Relaxed surfaces of FeSbGa2Ni12 (I4/mmm)

Miller indices refer to the conventional cell with roughly a = 7.2 Å, c = 7.2 Å. A slab's termination, or an adsorbate's site, needn't be the most stable one. Unless it was free, the lattice is the bulk crystal's, which may come from another functional.

A (111) slab (5 Fe, 10 Ga, 60 Ni and 5 Sb atoms, net moment 43.9 μB), relaxed in r2SCAN:
80
Lattice="10.0968 0 0 5.0484 8.7583 0 0 0 22.6125" pbc="T T F"
Sb 10.097 2.918 6.83
Ga 7.567 7.301 7.089
Ga 12.626 7.301 7.089
Fe 5.048 2.926 7.231
Ni 3.763 5.083 7.214
Ni 6.334 5.083 7.214
Ni 5.048 7.341 7.219
Ni 1.292 0.704 7.262
Ni 3.8 0.742 7.264
Ni 6.297 0.742 7.264
Ni 8.805 0.704 7.262
Ni 2.571 2.913 7.259
Ni 7.526 2.913 7.259
Ni 8.82 5.154 7.262
Ni 11.373 5.154 7.262
Ni 10.097 7.315 7.267
Ni 5.048 1.504 9.199
Ni 10.097 1.481 9.25
Ni 3.77 3.619 9.232
Ni 6.327 3.619 9.232
Ni 8.86 3.673 9.243
Ni 11.333 3.673 9.243
Fe 10.097 5.844 9.24
Ni 8.815 8.004 9.214
Ni 11.378 8.004 9.214
Ga 2.514 1.468 9.263
Ga 7.583 1.468 9.263
Sb 5.048 5.859 9.262
Ni 7.631 5.853 9.254
Ni 12.562 5.853 9.254
Ni 6.328 8.078 9.264
Ni 13.865 8.078 9.264
Ni 2.479 0.014 11.306
Sb 5.048 0.014 11.306
Ni 7.618 0.014 11.306
Fe 10.097 0.014 11.306
Ni 1.276 2.186 11.266
Ni 3.776 2.243 11.311
Ni 6.32 2.243 11.311
Ni 8.821 2.186 11.266
Ni 5.048 4.362 11.344
Ga 7.573 4.393 11.306
Ni 10.097 4.424 11.268
Ga 12.621 4.393 11.306
Ni 8.825 6.544 11.301
Ni 11.369 6.544 11.301
Ni 6.324 6.601 11.346
Ni 13.87 6.601 11.346
Ni 1.28 0.709 13.348
Ni 8.817 0.709 13.348
Ga 7.562 7.319 13.349
Ga 12.631 7.319 13.349
Ni 3.767 0.783 13.398
Ni 6.33 0.783 13.398
Ni 2.583 2.934 13.358
Fe 5.048 2.943 13.373
Ni 7.514 2.934 13.358
Sb 10.097 2.927 13.351
Ni 3.812 5.114 13.369
Ni 6.285 5.114 13.369
Ni 8.819 5.167 13.38
Ni 11.375 5.167 13.38
Ni 5.048 7.305 13.363
Ni 10.097 7.283 13.413
Ni 5.048 1.472 15.346
Ni 8.848 8.044 15.349
Ni 11.345 8.044 15.349
Ni 10.097 1.446 15.393
Ni 3.772 3.633 15.351
Ni 6.325 3.633 15.351
Ni 8.811 3.704 15.398
Ni 11.382 3.704 15.398
Ni 7.619 5.874 15.354
Fe 10.097 5.861 15.381
Ni 12.574 5.874 15.354
Ni 6.34 8.082 15.35
Ni 13.853 8.082 15.35
Ga 2.519 1.486 15.523
Ga 7.578 1.486 15.523
Sb 5.048 5.868 15.783

A (101) slab (3 Fe, 6 Ga, 36 Ni and 3 Sb atoms, net moment 25.7 μB), relaxed in r2SCAN with the first 16 atoms held:
48
Lattice="6.188 0 0 2.0694 5.8317 0 0 0 28.1701" pbc="T T F"
Sb 2.049 1.447 12.21
Ni 4.147 2.928 12.195
Ga 6.178 4.363 12.21
Ni 8.209 5.798 12.225
Ni 4.149 0.702 13.498
Ni 6.14 2.173 13.501
Ni 2.049 3.676 13.498
Ni 4.101 5.06 13.501
Ga 4.109 2.902 14.737
Ni 6.185 4.368 14.697
Fe 8.237 5.818 14.737
Ni 2.032 1.435 14.777
Ni 4.116 0.744 15.973
Ni 6.168 2.128 15.976
Ni 2.077 3.63 15.973
Ni 4.068 5.101 15.976
Sb 6.184 4.367 7.028
Ga 2.061 1.456 7.237
Ni 0.03 0.021 7.276
Ni 4.086 2.886 7.284
Ni 4.114 0.742 8.417
Ni 6.179 2.165 8.419
Ni 2.075 3.629 8.417
Ni 4.107 5.099 8.419
Ni 2.069 1.461 9.67
Fe 4.12 2.91 9.688
Ni 6.17 4.358 9.676
Ga 8.247 5.825 9.705
Ni 4.146 0.716 10.91
Ni 6.136 2.202 10.91
Ni 2.062 3.668 10.91
Ni 4.128 5.047 10.91
Ni 0.006 0.004 17.268
Ga 2.042 1.442 17.27
Ni 4.077 2.88 17.268
Sb 6.17 4.358 17.277
Ni 4.104 0.765 18.54
Ni 6.158 2.126 18.541
Ni 2.093 3.612 18.54
Ni 4.063 5.093 18.541
Ni 2.031 1.435 19.8
Fe 4.117 2.908 19.802
Ni 6.184 4.367 19.865
Ga 8.226 5.81 19.9
Ni 4.068 0.77 20.911
Ni 6.147 2.208 20.913
Ni 2.086 3.577 20.911
Ni 4.136 5.055 20.913

A (211) slab (4 Fe, 8 Ga, 48 Ni and 4 Sb atoms, net moment 34.6 μB), relaxed in r2SCAN with the first 24 atoms held:
64
Lattice="6.188 0 0 0.0201 10.1091 0 0 0 25.2522" pbc="T T F"
Ni 6.171 1.227 10.839
Ni 6.16 6.281 10.81
Ni 6.157 8.861 10.794
Ni 6.188 3.807 10.851
Ni 2.067 0.03 11.528
Ga 2.059 2.517 11.537
Ni 2.052 5.004 11.546
Sb 2.069 7.572 11.537
Ni 4.119 1.227 12.223
Ni 4.136 3.807 12.236
Ni 4.17 6.282 12.28
Ni 4.167 8.862 12.264
Ni 0.028 2.53 12.972
Fe 6.188 5.042 12.995
Ni 6.16 7.554 13.018
Ga 6.198 10.097 12.995
Ni 2.021 1.223 13.725
Ni 2.018 3.803 13.709
Ni 2.052 6.277 13.754
Ni 2.069 8.857 13.767
Ni 4.136 5.08 14.444
Sb 4.119 2.513 14.453
Ga 4.129 7.567 14.453
Ni 4.121 10.054 14.462
Ni 2.253 2.487 7.321
Fe 2.079 5.046 7.344
Ni 2.176 7.6 7.333
Ga 2.201 10.09 7.252
Ni 4.126 1.187 8.005
Ni 4.073 3.867 7.997
Ni 4.096 6.307 7.988
Ni 4.166 8.828 8.003
Sb 6.177 2.547 8.28
Ga 6.191 7.568 8.498
Ni 6.167 5.102 8.627
Ni 0.042 10.059 8.619
Ni 2.029 6.289 9.326
Ni 2.064 1.242 9.408
Ni 2.036 3.792 9.374
Ni 2.075 8.869 9.36
Ni 4.132 2.501 10.107
Ga 4.113 5.049 10.124
Ni 4.19 7.59 10.079
Fe 4.147 10.104 10.103
Ni 0.013 1.222 15.185
Ni 0.011 3.803 15.173
Ni 6.181 6.314 15.181
Ni 6.195 8.819 15.191
Ni 1.993 2.488 15.874
Ga 2.073 5.036 15.853
Ni 2.053 7.589 15.863
Fe 2.077 10.089 15.876
Ni 4.1 6.297 16.619
Ni 4.101 8.846 16.614
Ni 4.079 1.213 16.684
Ni 4.088 3.793 16.699
Ni 6.146 0.017 17.282
Ni 6.154 4.997 17.29
Ga 6.015 2.508 17.467
Sb 6.006 7.558 17.722
Ni 1.929 1.281 17.888
Ni 1.929 3.715 17.88
Ni 2.023 6.297 17.875
Ni 2.023 8.849 17.883

A (112) slab (4 Fe, 8 Ga, 48 Ni and 4 Sb atoms, net moment 34.9 μB), relaxed in r2SCAN with the first 21 atoms held:
64
Lattice="6.188 0 0 0 10.0968 0 0 0 25.8936" pbc="T T F"
Ni 2.08 0 10.793
Ni 6.15 1.275 11.534
Ni 0.008 3.774 11.47
Ni 0.008 6.323 11.47
Ni 6.15 8.822 11.534
Fe 4.099 0 12.224
Ni 4.099 2.474 12.224
Sb 4.099 5.048 12.224
Ni 4.099 7.623 12.224
Ni 2.047 1.275 12.915
Ni 2.047 8.822 12.915
Ni 2.001 3.774 12.979
Ni 2.001 6.323 12.979
Ni 6.117 0 13.655
Ga 6.158 2.524 13.684
Ni 0.011 5.048 13.713
Ga 6.158 7.573 13.684
Ni 4.126 1.275 14.389
Ni 4.126 8.822 14.389
Ni 4.081 3.774 14.453
Ni 4.081 6.323 14.453
Ni 6.071 3.817 7.352
Ni 6.071 6.28 7.352
Ga 4.029 2.542 7.83
Ga 4.029 7.555 7.83
Ni 3.956 0 8.024
Ni 4.053 5.048 7.966
Ni 2.086 1.359 8.642
Ni 2.011 3.813 8.616
Ni 2.011 6.283 8.616
Ni 2.086 8.738 8.642
Sb 0.031 0 9.042
Ni 6.16 2.546 9.334
Ni 6.16 7.551 9.334
Fe 6.165 5.048 9.363
Ni 4.102 3.76 10.017
Ni 4.102 6.337 10.017
Ni 4.114 1.269 10.085
Ni 4.114 8.828 10.085
Ga 2.042 2.527 10.78
Ni 2.001 5.048 10.75
Ga 2.042 7.569 10.78
Ni 2.027 2.576 15.131
Ni 2.027 7.52 15.131
Sb 2.028 0 15.159
Fe 2.039 5.048 15.159
Ni 6.123 1.291 15.871
Ni 6.151 3.801 15.851
Ni 6.151 6.296 15.851
Ni 6.123 8.806 15.871
Ni 4.152 0 16.58
Ga 4.055 2.596 16.632
Ni 4.097 5.048 16.606
Ga 4.055 7.501 16.632
Ni 2.009 3.79 17.258
Ni 2.009 6.307 17.258
Ni 2.056 1.279 17.39
Ni 2.056 8.817 17.39
Ni 6.185 2.478 17.946
Ni 6.185 7.619 17.946
Fe 0.048 0 17.961
Sb 0.003 5.048 18.256
Ni 4.223 1.187 18.594
Ni 4.223 8.91 18.594
